Relaxed structures: P-3m1 Hf2N2S(01-11) on P63/mmc MoTe2(0001)

3 cells of Hf2N2S(01-11) on 7 of MoTe2(0001), with [2-1-10] along [11-20]; the film is strained by +0.9% and −0.7% in the plane and +0.3% along its normal. The learned potential PET-MAD placed the film on the substrate, for up to three pairs of terminations. DFT then relaxed up to 6 Å on each side of the interface, with the rest of the substrate held and the rest of the film rigid, and the same atoms of each slab alone.

The interface (48 Hf, 28 Mo, 48 N, 24 S and 56 Te atoms), relaxed in r2SCAN+rVV10:
204
Lattice="3.5458 0 0 -1.7729 21.4954 0 0 0 64" pbc="T T F"
Te 1.768 1.024 7.625
Te -0.005 4.094 7.625
Te 1.768 7.165 7.625
Te -0.005 10.236 7.625
Te 1.768 13.307 7.625
Te -0.005 16.378 7.625
Te 1.768 19.448 7.625
Mo -0.007 2.048 9.414
Mo 1.766 5.119 9.414
Mo -0.007 8.19 9.414
Mo 1.766 11.26 9.414
Mo -0.007 14.331 9.414
Mo 1.766 17.402 9.414
Mo -0.007 20.473 9.414
Te 1.767 1.024 11.208
Te -0.006 4.094 11.208
Te 1.767 7.165 11.208
Te -0.006 10.236 11.208
Te 1.767 13.307 11.208
Te -0.006 16.377 11.208
Te 1.767 19.448 11.208
Te 0 2.047 14.686
Te 1.773 5.118 14.686
Te 0 8.189 14.686
Te 1.773 11.259 14.686
Te 0 14.33 14.686
Te 1.773 17.401 14.686
Te 0 20.472 14.686
Mo 1.773 1.024 16.481
Mo 0 4.094 16.481
Mo 1.773 7.165 16.481
Mo 0 10.236 16.481
Mo 1.773 13.307 16.481
Mo 0 16.377 16.481
Mo 1.773 19.448 16.481
Te 0 2.047 18.276
Te 1.773 5.118 18.276
Te 0 8.189 18.276
Te 1.773 11.259 18.276
Te 0 14.33 18.276
Te 1.773 17.401 18.276
Te 0 20.472 18.276
Te 1.773 1.024 21.805
Te 0 4.094 21.805
Te 1.773 7.165 21.805
Te 0 10.236 21.805
Te 1.773 13.307 21.805
Te 0 16.377 21.805
Te 1.773 19.448 21.805
Mo 0 2.047 23.601
Mo 1.773 5.118 23.601
Mo 0 8.189 23.601
Mo 1.773 11.259 23.601
Mo 0 14.33 23.601
Mo 1.773 17.401 23.601
Mo 0 20.472 23.601
Te 1.773 1.024 25.396
Te 0 4.094 25.396
Te 1.773 7.165 25.396
Te 0 10.236 25.396
Te 1.773 13.307 25.396
Te 0 16.377 25.396
Te 1.773 19.448 25.396
Te 1.807 5.082 28.714
Te 0.008 8.199 28.706
Te 0.017 1.975 28.826
Te 1.73 11.302 28.822
Te -0.01 14.345 28.98
Te 1.834 17.378 29.044
Te 0.041 20.404 28.985
Mo 0.038 4.089 30.523
Mo 1.792 7.149 30.478
Mo -0.047 10.193 30.556
Mo 1.787 1.036 30.668
Mo 1.748 13.258 30.732
Mo 0.064 16.343 30.831
Mo 1.821 19.444 30.82
Te 1.82 5.137 32.286
Te 0.016 8.113 32.295
Te 0.005 2.137 32.416
Te 1.705 11.114 32.392
Te -0.023 14.228 32.559
Te 1.866 17.387 32.617
Te 0.044 20.567 32.558
N 0.796 4.619 35.328
N -0.811 11.811 35.323
N 0.799 18.94 35.327
S 0.846 1.324 35.947
S 2.563 8.474 35.914
S 0.916 15.668 35.948
Hf 2.577 3.761 36
Hf 0.95 10.952 35.985
Hf -0.97 18.078 35.985
Hf 0.805 6.441 36.33
Hf -0.825 13.627 36.313
Hf 0.803 20.764 36.305
N -0.967 19.933 37.045
N 2.575 5.603 37.061
N 0.948 12.784 37.05
N 2.613 3.086 38.008
N 0.86 10.259 37.991
N -0.915 17.419 38.005
Hf 0.841 2.213 38.742
Hf 2.633 9.389 38.739
Hf 0.856 16.555 38.744
S 2.608 0.063 38.913
S 0.831 7.236 38.915
S -0.882 14.394 38.915
Hf 2.609 5.023 39.049
Hf 0.876 12.196 39.039
Hf -0.927 19.359 39.037
N 0.839 4.163 39.733
N -0.905 11.328 39.729
N 0.851 18.496 39.732
N 0.851 1.732 40.825
N 2.624 8.897 40.825
N 0.851 16.062 40.825
Hf 2.624 0.856 41.565
Hf 0.851 8.022 41.565
Hf -0.922 15.187 41.565
S 2.626 5.85 41.671
S 0.853 13.015 41.671
S -0.92 20.18 41.671
Hf 0.853 3.681 41.778
Hf 2.626 10.846 41.778
Hf 0.854 18.011 41.778
N 2.626 2.805 42.518
N 0.853 9.97 42.518
N -0.92 17.135 42.518
N 2.624 0.373 43.617
N 0.851 7.539 43.617
N -0.922 14.704 43.617
Hf 2.624 6.663 44.357
Hf 0.851 13.828 44.357
Hf -0.922 20.994 44.357
S 0.853 4.492 44.463
S -0.92 11.657 44.463
S 0.853 18.822 44.463
Hf 2.626 2.323 44.57
Hf 0.853 9.488 44.57
Hf -0.919 16.653 44.57
N 0.853 1.446 45.31
N 2.626 8.611 45.31
N 0.853 15.777 45.31
N 2.624 6.18 46.409
N 0.851 13.345 46.409
N -0.922 20.511 46.409
Hf 0.851 5.305 47.149
Hf -0.922 12.47 47.149
Hf 0.851 19.635 47.149
S 2.626 3.133 47.255
S 0.853 10.298 47.255
S -0.92 17.463 47.255
Hf 0.853 0.965 47.362
Hf 2.627 8.13 47.362
Hf 0.854 15.295 47.362
N 2.626 0.088 48.102
N 0.853 7.253 48.102
N -0.92 14.418 48.102
N 0.851 4.822 49.2
N -0.922 11.987 49.2
N 0.851 19.152 49.2
Hf 2.624 3.947 49.941
Hf 0.851 11.112 49.941
Hf -0.922 18.277 49.941
S 0.853 1.775 50.047
S 2.626 8.94 50.047
S 0.853 16.105 50.047
Hf 0.853 6.771 50.154
Hf -0.919 13.936 50.154
Hf 0.854 21.102 50.154
N 2.626 5.895 50.894
N 0.853 13.06 50.894
N -0.92 20.225 50.894
N 2.622 3.469 51.986
N 0.85 10.634 51.986
N -0.923 17.8 51.986
Hf 0.849 2.602 52.666
Hf 2.622 9.767 52.666
Hf 0.849 16.932 52.666
S 2.626 0.393 52.796
S 0.853 7.559 52.796
S -0.92 14.724 52.796
Hf 2.624 5.412 52.987
Hf 0.851 12.577 52.987
Hf -0.922 19.742 52.987
N 0.851 4.524 53.718
N -0.922 11.689 53.718
N 0.851 18.854 53.718
N 0.849 2.013 54.648
N 2.622 9.178 54.648
N 0.849 16.343 54.648
Hf 2.622 1.169 55.387
Hf 0.849 8.334 55.387
Hf -0.924 15.499 55.387
Hf 0.848 3.841 55.731
Hf 2.621 11.006 55.731
Hf 0.848 18.171 55.731
S 2.627 6.295 55.77
S 0.854 13.46 55.77
S -0.919 20.625 55.77
N 2.621 2.974 56.413
N 0.849 10.139 56.413
N -0.924 17.304 56.413

The strained slab of P-3m1 Hf2N2S(01-11) alone (48 Hf, 48 N and 24 S atoms), relaxed in r2SCAN+rVV10:
120
Lattice="3.5458 0 0 -1.7729 21.4954 0 0 0 34.56" pbc="T T F"
N 0.854 4.64 6.729
N -0.92 11.806 6.729
N 0.853 18.971 6.729
S 0.855 1.311 7.325
S 2.628 8.476 7.326
S 0.855 15.642 7.325
Hf 2.627 3.786 7.406
Hf 0.854 10.951 7.406
Hf -0.919 18.116 7.406
Hf 0.854 6.449 7.742
Hf -0.919 13.614 7.742
Hf 0.853 20.779 7.742
N 2.627 5.606 8.48
N 0.854 12.771 8.48
N -0.919 19.936 8.48
N 2.627 3.085 9.417
N 0.855 10.25 9.417
N -0.918 17.415 9.417
Hf 0.854 2.216 10.159
Hf 2.627 9.381 10.159
Hf 0.854 16.546 10.159
S 2.627 0.063 10.341
S 0.854 7.229 10.341
S -0.919 14.394 10.341
Hf 2.628 5.021 10.465
Hf 0.855 12.186 10.465
Hf -0.918 19.351 10.465
N 0.855 4.157 11.153
N -0.918 11.322 11.153
N 0.855 18.487 11.153
N 0.853 1.727 12.245
N 2.626 8.892 12.245
N 0.853 16.057 12.245
Hf 2.626 0.851 12.986
Hf 0.853 8.017 12.986
Hf -0.919 15.182 12.986
S 2.628 5.845 13.092
S 0.856 13.01 13.092
S -0.917 20.175 13.092
Hf 0.856 3.676 13.199
Hf 2.629 10.841 13.199
Hf 0.856 18.006 13.199
N 2.628 2.8 13.939
N 0.855 9.965 13.939
N -0.917 17.13 13.939
N 2.626 0.368 15.037
N 0.853 7.533 15.037
N -0.919 14.699 15.037
Hf 2.626 6.658 15.777
Hf 0.853 13.823 15.777
Hf -0.919 20.988 15.777
S 0.856 4.486 15.883
S -0.917 11.652 15.883
S 0.856 18.817 15.883
Hf 2.629 2.318 15.99
Hf 0.856 9.483 15.99
Hf -0.917 16.648 15.99
N 0.855 1.441 16.73
N 2.628 8.606 16.73
N 0.855 15.771 16.73
N 2.626 6.175 17.829
N 0.853 13.34 17.829
N -0.92 20.505 17.829
Hf 0.854 5.3 18.569
Hf -0.919 12.465 18.569
Hf 0.853 19.63 18.569
S 2.628 3.128 18.675
S 0.856 10.293 18.675
S -0.917 17.458 18.675
Hf 0.856 0.959 18.782
Hf 2.629 8.124 18.782
Hf 0.856 15.29 18.782
N 2.628 0.083 19.522
N 0.855 7.248 19.522
N -0.917 14.413 19.522
N 0.853 4.817 20.621
N -0.919 11.982 20.621
N 0.853 19.147 20.621
Hf 2.626 3.942 21.361
Hf 0.853 11.107 21.361
Hf -0.919 18.272 21.361
S 0.856 1.77 21.467
S 2.628 8.935 21.467
S 0.856 16.1 21.467
Hf 0.856 6.766 21.574
Hf -0.917 13.931 21.574
Hf 0.856 21.096 21.574
N 2.628 5.89 22.314
N 0.855 13.055 22.314
N -0.917 20.22 22.314
N 2.625 3.464 23.407
N 0.852 10.629 23.407
N -0.921 17.794 23.407
Hf 0.852 2.596 24.086
Hf 2.625 9.762 24.086
Hf 0.852 16.927 24.086
S 2.628 0.388 24.216
S 0.856 7.553 24.216
S -0.917 14.719 24.216
Hf 2.626 5.407 24.408
Hf 0.854 12.572 24.408
Hf -0.919 19.737 24.408
N 0.853 4.519 25.138
N -0.92 11.684 25.138
N 0.853 18.849 25.138
N 0.852 2.008 26.068
N 2.625 9.173 26.068
N 0.852 16.338 26.068
Hf 2.625 1.164 26.808
Hf 0.852 8.329 26.808
Hf -0.921 15.494 26.808
Hf 0.851 3.836 27.151
S 2.629 6.29 27.19
Hf 2.624 11.001 27.151
S 0.856 13.455 27.19
Hf 0.851 18.166 27.151
S -0.917 20.62 27.19
N 2.624 2.969 27.833
N 0.851 10.134 27.833
N -0.922 17.299 27.833
